Relaxed point defects in Sr3Al3TaSi2O14 (P321)

Each is one defect in a periodic cell, named by the atoms that it adds and removes. Nearby atoms may have rearranged, and its site needn't be the most stable one. Unless it was free, the lattice is the bulk crystal's, which may come from another functional.

Sr in place of one O atom (Al9O41Si6Sr10Ta3, charge +1, atomic moments summing to 0.6 μB), relaxed in r2SCAN:
69
Lattice="8.2345 0 -5.0062 -4.1173 7.1313 -5.0062 4.1173 7.1313 5.0062" pbc="T T T"
Al 2.183 6.843 -7.79
Al 5.146 5.39 -7.533
Al 5.4 8.702 -7.297
O 4.588 3.876 -6.776
O 6.909 9.269 -6.598
O 2.768 6.534 -6.181
O 5.628 6.46 -6.25
Sr 6.391 3.156 -5.295
Sr -0.538 7.101 -5.07
Ta 4.157 7.355 -5.065
Sr 2.418 4.237 -5.031
Sr 7.672 7.132 -5.001
Sr 6.386 11.164 -4.977
Sr 2.193 10.289 -4.363
O 3.982 2.469 -4.063
O 8.281 9.597 -4.004
O 6.807 0.976 -3.943
O -2.671 7.876 -3.864
O 5.602 8.027 -3.916
O -0.021 9.328 -3.922
O 4.065 5.633 -3.813
O 2.859 8.048 -3.663
O 7.895 12.93 -3.606
O 5.156 12.884 -3.464
O 0.517 3.347 -3.388
O 6.768 4.775 -3.263
O -1.547 4.946 -3.323
O 0.931 5.929 -3.319
O 9.123 6.004 -3.228
O 4.488 10.445 -3.226
O 2.682 12.352 -3.208
O 8.964 3.325 -3.116
Si -0.024 4.748 -2.7
Si 8.306 4.759 -2.603
Si 4.143 11.921 -2.622
Si 3.976 2.298 -2.476
Al 5.155 5.234 -2.529
Al 2.076 7.021 -2.494
Al 10.226 7.178 -2.462
Al 5.122 8.952 -2.501
Al 1.069 12.471 -2.474
Si 8.188 9.575 -2.409
Si 0.115 9.391 -2.323
Sr 6.831 2.469 -2.137
O 4.885 0.986 -2.049
O 0.859 10.791 -1.887
O 4.693 3.639 -1.755
O 6.694 9.374 -1.778
O 2.526 2.162 -1.749
O 1.014 8.2 -1.662
O 9.155 8.41 -1.737
O -0.108 1.601 -1.249
O 5.549 6.32 -1.202
O 11.02 6.269 -1.179
O 0.004 4.701 -1.098
O 2.784 6.143 -1.141
O 4.094 8.632 -1.12
O 8.145 4.681 -1.007
O 4.227 11.966 -1.037
O 1.376 13.419 -1.043
Ta 0.026 0.094 -0.041
Sr 2.341 3.963 0.033
Ta 4.12 7.021 -0.005
Sr 7.617 7.14 0.014
Sr 2.438 10.109 0.009
O 4.091 5.398 1.17
O 5.515 7.731 1.247
O 2.815 7.925 1.199
Al 5.115 8.974 2.404

Sr in place of one O atom (Al9O41Si6Sr10Ta3, charge +5, atomic moments summing to 0.9 μB), loosely relaxed in r2SCAN:
69
Lattice="8.2345 0 -5.0062 -4.1173 7.1313 -5.0062 4.1173 7.1313 5.0062" pbc="T T T"
Al 1.96 7.111 -7.578
Al 5.073 5.371 -7.532
Al 5.47 8.653 -7.196
O 4.449 3.905 -6.761
O 0.933 8.329 -6.753
O 5.5 6.797 -6.551
O 6.981 9.055 -6.463
O 2.85 6.288 -6.304
O 3.998 8.853 -6.184
Sr 6.212 2.981 -5.445
Sr 2.301 4.076 -5.066
Sr -0.562 7.104 -5.001
Ta 4.093 7.137 -5.044
Sr 7.724 7.174 -4.982
Ta 8.256 0.104 -4.93
Sr 6.563 11.024 -4.836
Sr 2.24 10.134 -4.595
O 4.331 5.457 -4.022
O 5.536 7.943 -3.985
O 8.303 9.558 -3.993
O 6.784 0.975 -3.902
O 4.081 2.422 -3.948
O 2.733 7.814 -3.879
O -2.829 8.207 -3.947
O 8.108 12.8 -3.886
O -0.003 9.376 -3.84
O 5.069 13.049 -3.359
O 9.19 6.191 -3.317
O 4.55 10.471 -3.297
O 2.608 12.204 -3.263
O 0.528 3.352 -3.233
O -1.598 4.86 -3.174
O 0.763 5.982 -3.099
O 9.525 3.601 -2.664
Si 4.106 11.926 -2.656
Sr 7.052 3.241 -2.595
Al 5.17 8.959 -2.617
Si -0.09 4.706 -2.527
Al 1.969 7.099 -2.473
Al 1.048 12.435 -2.484
Si 4.027 2.333 -2.353
Si 8.145 9.576 -2.418
Al 4.417 5.389 -2.285
Si 0.111 9.454 -2.242
Si 9.287 5.13 -2.106
O 6.671 9.313 -1.784
O 2.538 2.108 -1.687
O 4.684 3.744 -1.707
O 9.144 8.472 -1.721
O 0.606 10.92 -1.71
O 1.187 8.384 -1.603
O 2.984 6.033 -1.45
O 5.568 6.424 -1.362
O 10.559 5.958 -1.332
O 4.07 8.481 -1.347
O 1.275 13.596 -1.182
O 7.994 4.956 -1.138
O 4.139 11.929 -1.052
O -0.119 4.578 -0.909
Sr 7.652 7.197 -0.009
Sr 2.409 10.249 -0.045
Sr 2.346 3.93 0.125
Ta 4.116 7.138 0.083
O 2.726 8.01 0.985
O 4.076 5.515 1.132
O 5.505 7.886 1.127
Al 2.13 7.421 2.541
Al 5.105 8.939 2.483
O 3.644 8.373 3.446

Sr in place of one O atom (Al9O41Si6Sr10Ta3, charge -1, atomic moments summing to 0.7 μB), loosely relaxed in r2SCAN:
69
Lattice="8.2345 0 -5.0062 -4.1173 7.1313 -5.0062 4.1173 7.1313 5.0062" pbc="T T T"
Al 2.338 6.877 -7.587
Al 5.123 5.337 -7.543
Al 5.421 8.26 -7.133
O 4.62 3.859 -6.721
O 5.611 6.543 -6.364
O 2.613 6.098 -6.032
Sr 6.474 3.107 -5.251
Ta 3.894 7.428 -5.198
Sr -0.495 7.08 -5.088
Sr 6.272 11.12 -5.114
Sr 7.614 7.179 -5.015
Sr 2.354 4.082 -4.913
Sr 2.164 10.351 -4.496
O 6.767 0.91 -4.014
O 4.134 2.501 -4.028
O -0.024 9.344 -3.98
O 8.269 9.598 -3.976
O -2.669 7.827 -3.862
O 5.489 7.808 -3.844
O 2.679 8.125 -3.795
O 7.921 12.861 -3.634
O 8.821 3.585 -3.364
O 6.66 5.027 -3.374
O 3.67 5.762 -3.445
O 0.474 3.328 -3.347
O -1.579 4.908 -3.339
O 0.89 5.899 -3.328
O 9.066 6.215 -3.273
O 4.587 10.456 -3.256
O 5.2 12.959 -3.343
O 2.725 12.316 -3.208
Si -0.063 4.744 -2.697
Si 8.211 4.949 -2.736
Al 2.235 6.871 -2.603
Al 5.156 8.911 -2.553
Si 4.202 11.908 -2.6
Al 5.105 5.378 -2.524
Al 10.254 7.232 -2.454
Al 1.109 12.413 -2.453
Si 4.097 2.362 -2.432
Si 0.146 9.299 -2.382
Si 8.208 9.576 -2.377
Sr 7.06 2.531 -2.195
O 4.971 1.064 -1.943
O 0.838 10.731 -1.904
O 2.592 2.258 -1.797
O 6.718 9.316 -1.765
O 4.805 3.712 -1.748
O 1.06 8.116 -1.744
O 9.213 8.456 -1.693
O -1.314 9.142 -1.668
O -0.026 1.598 -1.219
O 11.024 6.244 -1.223
O 4.097 8.617 -1.176
O -0.058 4.734 -1.101
O 8.128 4.84 -1.127
O 5.572 6.329 -1.118
O 1.393 13.404 -1.065
O 2.742 6.196 -1.004
O 4.141 11.848 -1.01
Ta -0.002 0.06 -0.02
Ta 4.146 7.046 0.023
Sr 2.434 10.084 -0.03
Sr 2.347 3.968 0.065
Sr 7.712 7.156 0.074
O 4.127 5.424 1.206
O 5.596 7.805 1.218
O 2.911 8.008 1.275
Al 5.158 8.976 2.424

Sr in place of one Ta atom (Al9O42Si6Sr10Ta2, charge -3), loosely relaxed in r2SCAN:
69
Lattice="8.2345 0 -5.0062 -4.1173 7.1313 -5.0062 4.1173 7.1313 5.0062" pbc="T T T"
Sr 4.119 7.132 -9.889
Al 5.173 5.164 -7.421
Al 1.889 7.205 -7.421
Al 5.298 9.027 -7.421
O 4.791 3.618 -6.592
O 0.742 8.308 -6.591
O 6.828 9.469 -6.593
O 5.513 6.273 -6.096
O 2.681 6.354 -6.097
O 4.167 8.768 -6.095
Sr 6.515 2.978 -4.968
Sr 2.337 4.053 -4.97
Sr -0.676 7.133 -4.967
Ta 4.12 7.132 -5.013
Sr 7.678 7.125 -4.97
Sr 2.346 10.216 -4.97
Sr 6.52 11.283 -4.968
O 3.997 2.356 -3.894
O 8.318 9.413 -3.895
O 0.045 9.625 -3.895
O 4.061 5.516 -3.842
O 5.549 7.888 -3.843
O 2.749 7.989 -3.844
O 6.732 1.126 -3.538
O -2.389 7.872 -3.539
O 8.017 12.398 -3.539
O 0.63 3.311 -3.282
O 6.782 4.918 -3.295
O 0.873 5.932 -3.296
O 9.173 6.019 -3.281
O 4.706 10.544 -3.296
O 2.557 12.065 -3.282
O 8.904 3.401 -3.231
O -1.503 4.854 -3.231
O 4.959 13.14 -3.231
Si 0.026 4.672 -2.631
Si 8.297 4.815 -2.63
Si 4.038 11.907 -2.631
Al 5.203 5.266 -2.548
Al 1.963 7.125 -2.549
Al 5.194 9.002 -2.549
Si 4.013 2.391 -2.296
Si 8.279 9.41 -2.297
Si 0.067 9.594 -2.297
O 2.5 2.307 -1.654
O 4.71 3.77 -1.72
O 9.109 8.141 -1.655
O 0.913 8.301 -1.721
O 6.737 9.324 -1.721
O 0.751 10.947 -1.654
O 3.966 8.731 -1.35
O 2.81 6.197 -1.349
O 5.586 6.463 -1.348
O 0.049 4.716 -1.026
O 8.246 4.811 -1.025
O 4.066 11.864 -1.026
Ta 4.12 7.13 -0.158
Sr 2.383 4.162 0.058
Sr 7.561 7.111 0.058
Sr 2.417 10.12 0.057
O 4.244 5.513 0.907
O 2.658 7.833 0.907
O 5.459 8.047 0.907
Al 4.954 5.463 2.541
Al 2.258 7.243 2.541
Al 5.148 8.688 2.541
O 3.142 5.869 3.277
O 5.704 6.916 3.276
O 3.515 8.612 3.277

Sr in place of one Ta atom (Al9O42Si6Sr10Ta2, charge -2, atomic moments summing to 0.9 μB), loosely relaxed in r2SCAN:
69
Lattice="8.2345 0 -5.0062 -4.1173 7.1313 -5.0062 4.1173 7.1313 5.0062" pbc="T T T"
Sr 4.124 7.132 -9.88
Al 5.187 5.175 -7.409
Al 1.894 7.186 -7.41
Al 5.28 9.034 -7.41
O 4.79 3.633 -6.596
O 0.756 8.302 -6.596
O 6.815 9.463 -6.598
O 2.693 6.338 -6.096
O 5.521 6.294 -6.097
O 4.146 8.764 -6.096
Sr 2.338 4.056 -4.966
Ta 4.12 7.13 -5.005
Sr 7.676 7.123 -4.967
Sr 2.348 10.213 -4.971
Sr 6.495 3.006 -4.936
Sr -0.636 7.133 -4.939
Sr 6.504 11.246 -4.932
O 4.021 2.355 -3.902
O 8.304 9.435 -3.902
O 0.034 9.604 -3.904
O 4.075 5.515 -3.842
O 5.544 7.9 -3.843
O 2.742 7.979 -3.843
O 6.734 1.109 -3.542
O -2.398 7.886 -3.547
O 8.032 12.405 -3.544
O 0.605 3.296 -3.268
O 6.794 4.941 -3.286
O 0.887 5.912 -3.288
O 9.202 6.005 -3.265
O 4.682 10.54 -3.288
O 2.559 12.091 -3.272
O 8.897 3.397 -3.237
O -1.504 4.864 -3.237
O 4.969 13.136 -3.236
Si 0.016 4.672 -2.623
Si 8.303 4.807 -2.621
Si 4.043 11.914 -2.625
Al 5.208 5.267 -2.54
Al 1.961 7.121 -2.541
Al 5.19 9.004 -2.54
Si 4.029 2.384 -2.304
Si 8.274 9.429 -2.304
Si 0.053 9.582 -2.306
O 2.509 2.274 -1.675
O 4.713 3.765 -1.722
O 9.125 8.165 -1.674
O 0.906 8.299 -1.723
O 6.737 9.332 -1.722
O 0.719 10.952 -1.677
O 2.811 6.202 -1.336
O 5.581 6.463 -1.336
O 3.969 8.729 -1.335
O 0.029 4.704 -1.019
O 8.272 4.802 -1.017
O 4.063 11.885 -1.02
Ta 4.12 7.13 -0.155
Sr 2.376 4.143 0.034
Sr 7.577 7.114 0.039
Sr 2.404 10.137 0.036
O 4.214 5.503 0.906
O 2.663 7.863 0.905
O 5.478 8.024 0.911
Al 4.975 5.439 2.501
Al 2.23 7.248 2.505
Al 5.154 8.713 2.509
O 3.147 5.902 3.276
O 5.677 6.899 3.28
O 3.534 8.597 3.283

Al in place of one O atom (Al10O41Si6Sr9Ta3, charge +1), loosely relaxed in r2SCAN:
69
Lattice="8.2345 0 -5.0062 -4.1173 7.1313 -5.0062 4.1173 7.1313 5.0062" pbc="T T T"
Al 1.918 7.083 -7.578
Al 5.169 5.234 -7.542
Al 5.751 8.006 -7.152
Al 3.595 9.185 -7.219
O 4.626 3.797 -6.683
O 2.858 6.372 -6.289
O 5.709 6.419 -6.327
Sr 6.447 3.128 -5.084
Ta 3.983 7.425 -5.083
Sr 2.39 4.186 -5.021
Ta -4.044 7.128 -5.021
Sr -0.515 7.099 -5.047
Sr 6.442 11.187 -5.009
Sr 7.773 7.119 -4.901
Sr 2.076 10.401 -4.797
O 4.033 2.453 -4.056
O 5.498 8.085 -4.021
O -2.568 7.784 -3.873
O -0.049 9.417 -3.918
O 8.282 9.553 -3.945
O 2.671 8.137 -3.832
O 8.127 12.713 -3.809
O 3.877 5.829 -3.74
O 7.009 1.014 -3.626
O 0.539 3.333 -3.367
O 6.653 5.186 -3.362
O 5.139 13.01 -3.45
O -1.515 4.88 -3.321
O 0.917 5.928 -3.304
O 4.598 10.495 -3.304
O 2.661 12.268 -3.262
O 8.444 3.343 -3.23
O 9.179 5.883 -3.217
Si -0.006 4.723 -2.674
Si 4.152 11.931 -2.687
Si 8.075 4.832 -2.611
Al 1.023 1.857 -2.522
Si 4.037 2.391 -2.456
Al 5.077 5.354 -2.537
Al 2.115 7.028 -2.548
Al 5.131 8.992 -2.537
Al 1.077 12.446 -2.499
Al 10.205 7.125 -2.445
Si 0.143 9.418 -2.33
Si 8.205 9.52 -2.349
O 4.793 1.031 -1.927
O 2.558 2.294 -1.752
O 4.744 3.74 -1.837
O 6.692 9.311 -1.755
O 0.715 10.855 -1.772
O 1.068 8.234 -1.693
O 9.122 8.317 -1.697
O -1.298 9.148 -1.586
O -0.07 1.601 -1.151
O 5.497 6.367 -1.165
O 4.033 8.624 -1.214
O 0.004 4.698 -1.072
O 2.75 6.155 -1.136
O 11.003 6.313 -1.107
O 4.235 11.973 -1.094
O 1.416 13.51 -1.15
O 8.079 4.786 -1.019
Ta 4.066 7.056 0.009
Sr 7.542 7.165 0.027
Sr 2.424 10.117 -0.009
Sr 2.23 3.978 0.136
O 4.062 5.431 1.176
O 5.454 7.79 1.247
O 2.728 7.918 1.198

Al in place of one O atom (Al10O41Si6Sr9Ta3, charge +3), loosely relaxed in r2SCAN:
69
Lattice="8.2345 0 -5.0062 -4.1173 7.1313 -5.0062 4.1173 7.1313 5.0062" pbc="T T T"
Al 5.152 9.054 -7.584
Al 5.247 5.216 -7.502
Al 2.011 7.07 -7.524
O 4.679 3.735 -6.708
O 0.95 8.222 -6.692
O 2.85 6.246 -6.174
O 5.628 6.318 -6.157
O 4.174 8.717 -6.153
Sr 7.899 7.2 -5.181
Ta 4.175 7.129 -5.149
Sr 6.43 2.989 -4.976
Sr 2.381 3.986 -5.046
Sr -0.626 7.084 -5.006
Sr 2.385 10.204 -5.028
Sr 6.523 11.23 -5.02
O 0.111 9.484 -4.012
O 8.264 9.502 -3.985
O 4.065 2.317 -3.881
O -2.703 8.019 -3.927
O 6.922 0.84 -3.782
O 5.746 7.73 -3.759
O 3.001 7.901 -3.792
O 8.259 12.694 -3.811
O 4.472 5.474 -3.696
O 4.651 10.42 -3.388
O 8.54 3.401 -3.28
O -1.433 4.903 -3.281
O 9.327 5.892 -3.345
O 0.935 5.998 -3.278
O 2.662 12.121 -3.318
O 5.124 12.991 -3.304
O 0.725 3.382 -3.243
Al 6.081 6.143 -3.03
Si 8.203 4.902 -2.661
Si 4.148 11.827 -2.679
Si 0.065 4.75 -2.619
Al 2.003 7.2 -2.553
Al 5.163 8.963 -2.558
Al 1.094 12.443 -2.548
Al 1.054 1.838 -2.437
Al 10.245 7.134 -2.447
Si 8.221 9.48 -2.385
Si 0.042 9.564 -2.426
Si 4.056 2.229 -2.285
Al 4.119 5.239 -1.987
O 6.708 9.296 -1.752
O -1.488 9.388 -1.844
O 0.58 10.954 -1.755
O 9.098 8.257 -1.72
O 1.023 8.41 -1.747
O 2.589 1.978 -1.608
O 4.502 3.641 -1.564
O 5.458 6.264 -1.354
O -0.209 1.555 -1.266
O 2.805 6.145 -1.319
O 11.013 6.252 -1.156
O 4.037 8.621 -1.246
O 1.406 13.555 -1.229
O 8.231 4.833 -1.058
O 4.177 11.785 -1.081
O 0.049 4.758 -1.017
Sr 2.345 10.253 -0.052
Ta 0.011 14.254 -0.007
Sr 7.696 7.092 0.072
Ta 4.114 7.239 0.117
Sr 2.251 3.917 0.171
O 4.121 5.538 1.068
O 2.715 7.973 1.138
O 5.52 7.909 1.169

Al in place of one O atom (Al10O41Si6Sr9Ta3, charge +5), loosely relaxed in r2SCAN:
69
Lattice="8.2345 0 -5.0062 -4.1173 7.1313 -5.0062 4.1173 7.1313 5.0062" pbc="T T T"
Al 5.204 5.16 -7.51
Al 2.038 7.136 -7.547
Al 5.287 9.238 -7.388
O 0.948 8.281 -6.766
O 4.424 3.807 -6.69
O 5.608 6.32 -6.25
O 2.744 6.295 -6.158
O 4.128 8.69 -6.2
Sr 7.801 7.17 -5.307
Ta 4.184 6.998 -5.19
Sr 2.281 3.897 -5.134
Sr 2.36 10.305 -5.089
Sr -0.497 7.07 -5.043
Sr 6.281 3.166 -4.918
Sr 6.606 11.145 -4.862
Ta -3.916 7.263 -4.811
O 6.837 0.836 -3.965
O 4.179 5.44 -3.953
O 0.093 9.442 -3.971
O 4.01 2.368 -3.914
O -2.675 8.252 -3.871
O 8.343 9.483 -3.926
O 5.615 7.812 -3.815
O 8.232 12.804 -3.785
O 3.065 8.026 -3.702
O 4.644 10.486 -3.335
O 2.688 12.226 -3.27
O 5.196 12.993 -3.262
O 0.662 3.316 -3.235
O -1.482 4.803 -3.236
O 0.878 5.969 -3.217
O 9.05 3.729 -3.033
O 7.91 6.209 -3.015
Al 4.467 8.854 -2.876
Si 0.032 4.686 -2.588
Al 2.028 7.129 -2.559
Si 4.157 11.891 -2.638
Al 1.081 1.777 -2.506
Al 6.582 7.209 -2.496
Al 1.104 12.418 -2.54
Si 0.114 9.519 -2.378
Si 4.037 2.288 -2.323
Si 8.306 9.447 -2.333
Si 8.848 5.126 -2.177
Al 4.365 5.311 -2.244
O 10.325 5.862 -1.928
O 4.537 3.702 -1.658
O 1.124 8.379 -1.731
O 6.907 8.783 -1.742
O -1.351 9.249 -1.657
O 0.621 10.933 -1.737
O 2.578 1.973 -1.612
O 9.412 8.524 -1.57
O 2.99 6.112 -1.433
O 5.578 6.309 -1.398
O 4.086 8.656 -1.204
O 1.273 13.505 -1.143
O 0.031 4.663 -0.979
O 4.141 11.857 -1.039
O 8.236 4.793 -0.757
Sr 2.388 10.193 -0.059
Ta 4.149 7.16 0.05
Sr 2.428 3.931 0.069
Sr 7.802 7.134 0.256
O 4.191 5.489 1.032
O 2.661 7.847 0.999
O 5.531 7.839 1.151
Al 2.39 7.55 2.7
O 3.803 8.349 3.521

Al in place of one O atom (Al10O41Si6Sr9Ta3, charge -1), loosely relaxed in r2SCAN:
69
Lattice="8.2345 0 -5.0062 -4.1173 7.1313 -5.0062 4.1173 7.1313 5.0062" pbc="T T T"
Al 5.15 5.262 -7.535
Al 2.063 7.126 -7.422
Al 5.702 8.099 -7.166
Al 3.602 9.187 -7.138
O 4.701 3.773 -6.704
O 5.662 6.49 -6.361
O 2.696 6.133 -6.121
Ta 3.888 7.553 -5.254
Sr 6.465 3.101 -5.056
Ta -4.107 7.132 -4.999
Sr -0.513 7.065 -5.033
Sr 6.326 11.115 -5.035
Sr 2.348 4.147 -4.93
Sr 7.703 7.16 -4.939
Sr 2.141 10.455 -4.782
O 4.08 2.503 -4.057
O 5.512 8.008 -3.979
O -0.03 9.405 -3.979
O 8.291 9.561 -3.964
O -2.586 7.807 -3.892
O 2.614 8.189 -3.914
O 6.927 0.991 -3.779
O 8.104 12.709 -3.795
O 3.731 5.912 -3.53
O 0.439 3.31 -3.358
O 6.621 5.227 -3.37
O -1.529 4.939 -3.329
O 0.941 5.873 -3.312
O 9.173 5.874 -3.294
O 4.58 10.509 -3.276
O 2.726 12.358 -3.259
O 5.226 13.012 -3.336
O 8.377 3.369 -3.236
Si -0.033 4.73 -2.673
Al 2.276 6.921 -2.656
Si 8.05 4.867 -2.631
Al 5.14 8.972 -2.582
Si 4.194 11.955 -2.632
Al 1.012 1.866 -2.522
Si 4.057 2.407 -2.454
Al 5.062 5.399 -2.51
Al 10.19 7.095 -2.466
Al 1.132 12.432 -2.488
Si 0.234 9.342 -2.398
Si 8.206 9.524 -2.366
O 4.702 0.984 -1.981
O 0.875 10.773 -1.875
O 2.544 2.399 -1.805
O 4.795 3.738 -1.831
O 1.128 8.135 -1.773
O 6.69 9.373 -1.773
O 9.088 8.283 -1.728
O -1.214 9.139 -1.644
O -0.061 1.602 -1.161
O 4.06 8.584 -1.235
O -0.034 4.701 -1.071
O 2.751 6.139 -1.072
O 5.54 6.317 -1.084
O 10.99 6.268 -1.143
O 1.392 13.494 -1.141
O 8.117 4.941 -1.042
O 4.14 11.895 -1.036
Ta 4.084 7.04 0.019
Sr 2.444 10.101 -0.009
Sr 7.625 7.18 0.126
Sr 2.23 3.978 0.158
O 4.081 5.427 1.222
O 5.484 7.83 1.24
O 2.754 7.923 1.226

Al in place of one O atom (Al10O41Si6Sr9Ta3, charge -3), loosely relaxed in r2SCAN:
69
Lattice="8.2345 0 -5.0062 -4.1173 7.1313 -5.0062 4.1173 7.1313 5.0062" pbc="T T T"
Al 5.164 5.301 -7.495
Al 2.016 7.225 -7.494
Al 5.45 8.822 -7.411
Al 3.241 9.483 -6.794
O 4.772 3.734 -6.725
O 6.971 9.098 -6.539
O 5.471 6.49 -6.275
O 2.673 6.276 -6.129
Ta 3.94 7.602 -5.303
Sr 6.485 2.994 -4.973
Sr 2.404 4.214 -4.953
Sr -0.529 7.04 -4.959
Sr 7.548 7.047 -4.984
Sr 6.317 11.156 -5.017
Sr 1.993 10.439 -4.492
O 6.62 0.59 -4.186
O 4.104 2.591 -4.027
O 5.472 8.039 -3.975
O 8.35 9.487 -3.969
O -2.688 7.85 -3.884
O -0.11 9.315 -3.893
O 2.691 8.143 -3.822
O 8.148 12.623 -3.817
O 3.774 5.798 -3.458
O 0.39 3.279 -3.385
O 6.738 5.108 -3.372
O 9.143 5.865 -3.435
O -1.51 5.012 -3.311
O 0.995 5.812 -3.286
O 4.536 10.5 -3.211
O 5.188 12.963 -3.223
O 2.663 12.336 -3.125
O 9.364 3.431 -3.048
Si -0.032 4.699 -2.674
Si 8.222 4.646 -2.563
Al 2.32 6.878 -2.642
Al 5.16 8.979 -2.553
Al 0.977 1.85 -2.531
Al 5.177 5.313 -2.504
Al 10.184 6.95 -2.517
Si 4.138 11.937 -2.54
Si 4.024 2.445 -2.428
Si 8.282 9.472 -2.374
Al 0.957 12.463 -2.374
Si 0.158 9.288 -2.304
O 4.58 0.965 -2.015
O 2.49 2.445 -1.847
O 6.748 9.366 -1.795
O 0.823 10.736 -1.846
O 4.69 3.751 -1.681
O 1.097 8.091 -1.744
O 9.166 8.232 -1.731
O -0.05 1.562 -1.154
O 4.133 8.635 -1.167
O -0.043 4.63 -1.08
O 8.522 5.248 -1.068
O 5.624 6.353 -1.142
O 1.522 13.454 -1.056
O 2.798 6.225 -1.047
O 4.155 11.853 -0.943
Sr 2.342 4.092 0.027
Ta 4.181 7.045 0.022
Sr 2.428 10.058 0.023
Ta 0.033 14.211 0.003
Sr 7.739 7.169 0.18
O 4.237 5.358 1.082
O 5.556 7.822 1.264
O 2.855 7.874 1.268
O 3.14 6.062 3.51

Al in place of one O atom (Al10O41Si6Sr9Ta3, charge +2, atomic moments summing to 0.4 μB), loosely relaxed in r2SCAN:
69
Lattice="8.2345 0 -5.0062 -4.1173 7.1313 -5.0062 4.1173 7.1313 5.0062" pbc="T T T"
Al 5.187 9.016 -7.566
Al 5.229 5.235 -7.513
Al 2.012 7.075 -7.518
O 4.684 3.751 -6.705
O 0.951 8.239 -6.7
O 2.837 6.246 -6.169
O 5.618 6.335 -6.174
O 4.173 8.712 -6.154
Ta 4.178 7.128 -5.121
Sr 7.883 7.184 -5.144
Sr 2.394 10.202 -5.063
Sr 2.385 4.011 -5.046
Sr -0.626 7.085 -5.017
Sr 6.5 11.232 -5.044
Sr 6.445 3.033 -4.933
O 0.1 9.466 -3.998
O 8.274 9.518 -3.982
O 4.052 2.343 -3.889
O -2.685 7.93 -3.878
O 6.915 0.844 -3.782
O 5.66 7.806 -3.774
O 2.927 7.909 -3.826
O 8.217 12.688 -3.81
O 4.514 5.537 -3.697
O 9.349 5.808 -3.372
O 4.644 10.452 -3.382
O 8.639 3.347 -3.3
O 0.692 3.364 -3.266
O -1.452 4.901 -3.297
O 0.931 5.972 -3.306
O 2.644 12.124 -3.326
O 5.099 13.02 -3.306
Al 6.202 6.274 -2.934
Si 8.159 4.844 -2.689
Si 4.129 11.855 -2.684
Si 0.047 4.741 -2.639
Al 1.991 7.176 -2.566
Al 10.197 7.085 -2.481
Al 5.163 9.01 -2.542
Al 1.084 12.433 -2.539
Al 1.052 1.833 -2.441
Si 0.05 9.536 -2.411
Si 8.239 9.487 -2.382
Si 4.05 2.237 -2.295
Al 4.165 5.25 -2.016
O -1.463 9.345 -1.803
O 0.594 10.931 -1.752
O 9.155 8.295 -1.719
O 1.024 8.378 -1.733
O 6.717 9.333 -1.746
O 2.588 1.969 -1.619
O 4.466 3.646 -1.552
O 2.82 6.134 -1.349
O 5.445 6.268 -1.289
O -0.149 1.595 -1.203
O 11.012 6.272 -1.169
O 4.046 8.634 -1.234
O 1.395 13.541 -1.219
O 8.262 4.774 -1.068
O 4.159 11.804 -1.084
O 0.045 4.76 -1.041
Ta -0.001 0.006 -0.003
Sr 7.699 7.079 -0.015
Sr 2.349 10.224 -0.043
Ta 4.123 7.219 0.112
Sr 2.254 3.934 0.157
O 4.103 5.532 1.092
O 2.707 7.949 1.14
O 5.519 7.893 1.18

Al in place of one O atom (Al10O41Si6Sr9Ta3, charge +4, atomic moments summing to 0.5 μB), loosely relaxed in r2SCAN:
69
Lattice="8.2345 0 -5.0062 -4.1173 7.1313 -5.0062 4.1173 7.1313 5.0062" pbc="T T T"
Al 5.212 9.018 -7.585
Al 5.265 5.226 -7.49
Al 1.983 7.067 -7.527
O 4.659 3.791 -6.667
O 0.878 8.181 -6.71
O 2.865 6.27 -6.182
O 5.666 6.38 -6.202
O 4.181 8.745 -6.175
Ta 4.207 7.147 -5.192
Sr 7.953 7.254 -5.193
Sr 6.363 2.969 -4.973
Sr 2.329 4.002 -5.039
Sr -0.661 7.048 -5.005
Sr 2.352 10.177 -5.001
Sr 6.572 11.143 -4.953
Ta 8.195 14.181 -4.997
O -2.765 8.065 -4.01
O 0.092 9.446 -4.023
O 4.012 2.337 -3.874
O 8.313 9.529 -3.948
O 6.901 0.845 -3.783
O 5.798 7.799 -3.781
O 3.065 7.863 -3.787
O 8.258 12.674 -3.797
O 4.636 5.461 -3.715
O 4.604 10.422 -3.415
O -1.431 4.923 -3.283
O 0.956 5.957 -3.279
O 2.647 12.144 -3.327
O 5.135 12.969 -3.322
O 0.666 3.346 -3.234
O 8.721 3.46 -3.234
O 9.257 6.093 -3.241
Al 6.095 6.275 -3.004
Si 4.13 11.835 -2.696
Si 0.057 4.734 -2.605
Si 8.442 4.898 -2.556
Al 2.032 7.164 -2.577
Al 5.148 8.999 -2.563
Al 1.074 12.434 -2.568
Al 0.981 1.784 -2.458
Si 0.067 9.534 -2.437
Si 3.992 2.205 -2.282
Al 10.39 7.345 -2.311
Si 8.224 9.528 -2.349
Al 4.196 5.206 -2.018
O 1.082 8.4 -1.778
O -1.44 9.289 -1.813
O 6.694 9.345 -1.765
O 0.576 10.936 -1.775
O 2.513 1.964 -1.613
O 9.113 8.353 -1.627
O 4.469 3.603 -1.547
O 2.862 6.106 -1.37
O 5.519 6.245 -1.355
O 4.052 8.606 -1.254
O 1.347 13.548 -1.237
O 10.924 6.172 -1.098
O 4.167 11.79 -1.096
O 0.043 4.738 -0.997
O 8.092 4.847 -1.028
Sr 2.367 10.26 -0.064
Sr 2.317 3.891 0.098
Sr 7.687 7.131 0.111
Ta 4.082 7.218 0.097
O 4.087 5.516 1.057
O 2.68 7.97 1.08
O 5.489 7.867 1.161
O 3.688 8.507 3.546
